Relaxed point defects in Ni3Ga2Sn (P-6m2)

Each is one defect in a periodic cell, named by the atoms that it adds and removes. Nearby atoms may have rearranged, and its site needn't be the most stable one. Unless it was free, the lattice is the bulk crystal's, which may come from another functional.

One interstitial C atom (CGa6Ni9Sn3), relaxed in r2SCAN with the lattice free:
19
Lattice="7.5063 -4.3338 -0.0002 -15.0126 0 0.0001 -20.0169 0.0001 -4.3859" pbc="T T T"
Ni -15.064 -4.299 -4.287
Ni -28.716 -2.121 -4.287
Ni -16.269 -2.032 -4.287
C -25.02 -2.817 -3.506
Ga -20.016 -2.818 -2.4
Sn -22.578 -1.417 -2.275
Sn -12.442 -1.402 -2.275
Sn -17.523 -1.299 -2.275
Ga -15.012 -2.818 -2.215
Ga -10.008 -2.818 -1.641
Ni -5.026 -4.247 -0.238
Ni -6.231 -2.084 -0.238
Ni -3.755 -2.122 -0.238
Ga -7.562 -4.302 -0.085
Ga -2.439 -4.291 -0.085
Ni 0.046 -4.241 -0.089
Ga 2.497 -4.194 -0.085
Ni -1.255 -2.145 -0.089
Ni 1.21 -2.067 -0.089
